Relaxed structures: Pnnm FeAs2(101) on Pm-3m BaSnO3(100)

1 cell of FeAs2(101) on 2 of BaSnO3(100), with [10-1] along [011]; the film is strained by −2.0% and −2.4% in the plane and +0.7% along its normal. The learned potential PET-MAD placed the film on the substrate, for up to three pairs of terminations. DFT then relaxed up to 6 Å on each side of the interface, with the rest of the substrate held and the rest of the film rigid, and the same atoms of each slab alone.

The interface (36 As, 10 Ba, 18 Fe, 30 O and 10 Sn atoms), relaxed in r2SCAN+rVV10:
104
Lattice="4.1233 4.1233 0 -4.1233 4.1233 0 0 0 56" pbc="T T F"
O 2.059 2.06 7.172
O 2.059 6.183 7.172
Ba -4.122 4.122 7.296
Ba 0.001 4.122 7.296
O 0 2.06 9.232
O -2.061 4.122 9.232
O 2.062 4.122 9.232
Sn -2.063 6.183 9.211
O 0 6.183 9.232
Sn 2.061 6.183 9.211
O -2.063 2.062 11.281
O 2.061 2.062 11.281
Ba -0.003 4.12 11.31
Ba 4.121 4.12 11.31
Sn -2.062 2.062 13.345
O 0 2.062 13.345
Sn 2.062 2.062 13.345
O -2.062 4.123 13.345
O 2.062 4.123 13.345
O 0 6.185 13.345
Ba 0 0 15.406
O -2.062 2.062 15.406
O 2.062 2.062 15.406
Ba 0 4.123 15.406
Sn -2.062 2.062 17.468
O 0 2.062 17.468
Sn 2.062 2.062 17.468
O -2.062 4.123 17.468
O 2.062 4.123 17.468
O 0 6.185 17.468
Ba 0 0 19.53
O -2.062 2.062 19.53
O 2.062 2.062 19.53
Ba 0 4.123 19.53
O 0.001 2.089 21.509
O 2.089 4.124 21.509
Sn -2.049 2.054 21.597
Sn 2.054 2.075 21.597
O -2.075 4.125 21.631
O 0.002 6.172 21.631
Ba 0.014 0.028 23.561
Ba 0.028 4.137 23.561
O 1.886 2.199 23.678
O 2.198 6.009 23.679
O -1.887 4.093 25.297
O -0.031 6.359 25.298
Sn -1.955 6.054 25.743
Sn 1.931 6.293 25.744
O -0.09 1.511 25.907
O 1.511 4.031 25.907
As -0.026 1.23 27.732
As 1.23 4.097 27.732
Fe 2.03 2.046 28.385
Fe 2.047 6.154 28.384
As -1.184 4.071 28.457
As -0.052 7.062 28.46
As 0.986 2.163 30.347
As 2.162 5.111 30.347
Fe -1.046 3.093 30.78
Fe -1.032 7.202 30.781
As -3.124 3.964 31.207
As -0.16 5.124 31.205
As -1.019 1.967 32.841
As 1.963 3.105 32.84
Fe -0.094 4.031 33.3
Fe -0.091 8.154 33.3
As -2.147 4.968 33.76
As 0.836 6.095 33.757
As -0.072 2.915 35.371
As 2.911 4.053 35.37
Fe -3.267 4.979 35.83
Fe 0.854 4.979 35.83
As -2.34 2.92 36.288
As -1.199 5.915 36.29
As -0.265 0.878 37.9
As 0.876 3.863 37.902
Fe -2.319 5.926 38.36
Fe 1.802 5.927 38.36
As -1.392 3.868 38.818
As -0.251 6.863 38.82
As 0.683 1.826 40.43
As 1.824 4.811 40.432
Fe -1.373 2.751 40.891
Fe -1.371 6.874 40.891
As -0.444 4.815 41.348
As -3.426 3.688 41.35
As -1.351 1.636 42.962
As 1.631 2.773 42.961
Fe -0.426 3.699 43.421
Fe -0.423 7.822 43.421
As -2.478 4.636 43.881
As 0.504 5.763 43.878
As -0.37 2.6 45.509
As 2.601 3.754 45.511
Fe 0.522 0.535 45.92
Fe 0.535 4.644 45.921
As -1.519 5.586 46.38
As 1.461 6.725 46.377
As -0.514 0.65 48.241
As 0.65 3.608 48.233
Fe -2.544 5.628 48.392
Fe 1.506 5.7 48.39
As -1.723 3.594 48.85
As -0.53 6.522 48.856

The strained slab of Pnnm FeAs2(101) alone (36 As and 18 Fe atoms), relaxed in r2SCAN+rVV10:
54
Lattice="4.1233 4.1233 0 -4.1233 4.1233 0 0 0 34.56" pbc="T T F"
As 0.05 1.23 6.74
As 1.228 4.176 6.739
Fe -1.982 2.048 7.253
Fe 2.046 2.143 7.253
As -1.133 4.154 7.485
As 0.028 7.116 7.487
As 1.009 2.161 9.253
As 2.159 5.135 9.253
Fe -1.037 3.107 9.691
Fe -1.018 7.211 9.691
As -3.1 4.005 10.142
As -0.121 5.148 10.139
As -1.011 1.977 11.761
As 1.971 3.115 11.76
Fe -0.086 4.04 12.22
Fe 4.04 4.04 12.22
As -2.139 4.977 12.68
As 0.843 6.104 12.677
As -0.064 2.925 14.291
As 2.919 4.062 14.29
Fe 0.865 0.865 14.75
Fe 0.862 4.988 14.75
As -2.332 2.929 15.208
As -1.191 5.925 15.21
As -0.257 0.887 16.82
As 0.884 3.873 16.822
Fe 1.813 1.813 17.28
Fe 1.81 5.936 17.28
As -1.384 3.877 17.738
As -0.243 6.873 17.74
As 0.691 1.835 19.35
As 1.832 4.82 19.352
Fe -1.365 2.761 19.811
Fe 2.761 2.76 19.811
As -3.418 3.697 20.27
As -0.436 4.825 20.268
As -1.343 1.645 21.882
As 1.639 2.783 21.881
Fe -0.418 3.709 22.341
Fe 3.708 3.708 22.341
As -2.47 4.645 22.801
As 0.512 5.773 22.798
As -0.362 2.609 24.429
As 2.609 3.763 24.43
Fe 0.53 0.544 24.84
Fe 0.543 4.653 24.841
As -1.511 5.595 25.299
As 1.47 6.735 25.297
As -0.506 0.66 27.161
As 0.658 3.618 27.153
Fe -2.536 5.637 27.312
Fe 1.514 5.709 27.31
As -1.715 3.603 27.77
As -0.521 6.532 27.776

The interface (36 As, 10 Ba, 18 Fe, 30 O and 10 Sn atoms), relaxed in r2SCAN+rVV10:
104
Lattice="4.1233 4.1233 0 -4.1233 4.1233 0 0 0 56" pbc="T T F"
O -0.001 2.059 7.009
Sn 2.06 2.06 7.028
O -2.059 4.122 7.009
O 2.064 4.122 7.009
O -0.001 6.182 7.009
Sn 2.06 6.184 7.028
Ba -0.002 4.12 9
Ba -0.002 8.243 9
O -2.062 6.184 9.054
O 2.062 6.184 9.054
O 0.001 2.061 11.11
O -2.059 4.122 11.111
O 2.064 4.122 11.111
Sn -2.061 6.183 11.116
O 0.001 6.184 11.11
Sn 2.062 6.183 11.116
Ba 0 0 13.17
O -2.062 2.062 13.17
O 2.062 2.062 13.17
Ba 0 4.123 13.17
Sn -2.062 2.062 15.232
O 0 2.062 15.232
Sn 2.062 2.062 15.232
O -2.062 4.123 15.232
O 2.062 4.123 15.232
O 0 6.185 15.232
Ba 0 0 17.294
O -2.062 2.062 17.294
O 2.062 2.062 17.294
Ba 0 4.123 17.294
Sn -2.062 2.062 19.355
O 0 2.062 19.355
Sn 2.062 2.062 19.355
O -2.062 4.123 19.355
O 2.062 4.123 19.355
O 0 6.185 19.355
Ba -0.001 0.007 21.385
O -2.068 2.084 21.436
O 2.055 2.061 21.403
Ba -0.008 4.134 21.392
Sn -2.063 2.067 23.49
O 0.015 2.073 23.477
Sn 2.046 2.092 23.464
O 2.052 4.118 23.451
O -2.058 4.171 23.498
O -0.037 6.209 23.476
Ba -4.074 4.103 25.4
Ba -0.041 4.172 25.46
O 2.026 6.183 25.478
O 2.01 2.152 25.713
As 1.908 2.565 27.738
As -1.109 1.484 28.103
Fe -0.127 3.43 28.518
Fe -0.256 7.659 28.478
As -2.248 4.36 28.713
As 0.674 5.557 28.733
As -0.075 2.432 30.53
As 2.879 3.584 30.49
Fe -3.262 4.512 30.947
Fe 0.842 4.529 30.941
As -2.366 2.447 31.4
As -1.224 5.425 31.393
As -0.277 0.417 33.013
As 0.864 3.402 33.014
Fe -2.331 5.466 33.473
Fe 1.789 5.466 33.473
As -1.405 3.407 33.93
As -0.264 6.402 33.932
As 0.67 1.365 35.543
As 1.811 4.35 35.544
Fe -1.386 2.291 36.003
Fe -1.384 6.413 36.003
As -0.457 4.355 36.461
As 0.684 7.35 36.463
As 1.618 2.313 38.073
As 2.759 5.298 38.075
Fe -0.438 3.238 38.533
Fe -0.436 7.361 38.533
As -2.491 4.175 38.993
As 0.491 5.303 38.991
As -0.416 2.123 40.605
As 2.566 3.26 40.603
Fe -3.611 4.186 41.063
Fe 0.51 4.186 41.063
As -1.543 5.123 41.523
As 1.439 6.25 41.521
As 0.532 3.071 43.135
As 3.514 4.208 43.134
Fe -2.663 5.134 43.594
Fe 1.457 5.134 43.594
As -1.736 3.075 44.051
As -0.596 6.071 44.053
As 0.36 1.065 45.683
As 1.513 4.035 45.682
Fe -1.705 1.955 46.094
Fe -1.718 6.093 46.093
As -0.779 4.037 46.55
As 0.364 7.021 46.552
As 1.369 2.085 48.414
As 2.533 5.043 48.406
Fe -0.734 3.012 48.563
Fe -0.661 7.063 48.564
As -2.77 3.834 49.029
As 0.16 5.029 49.023
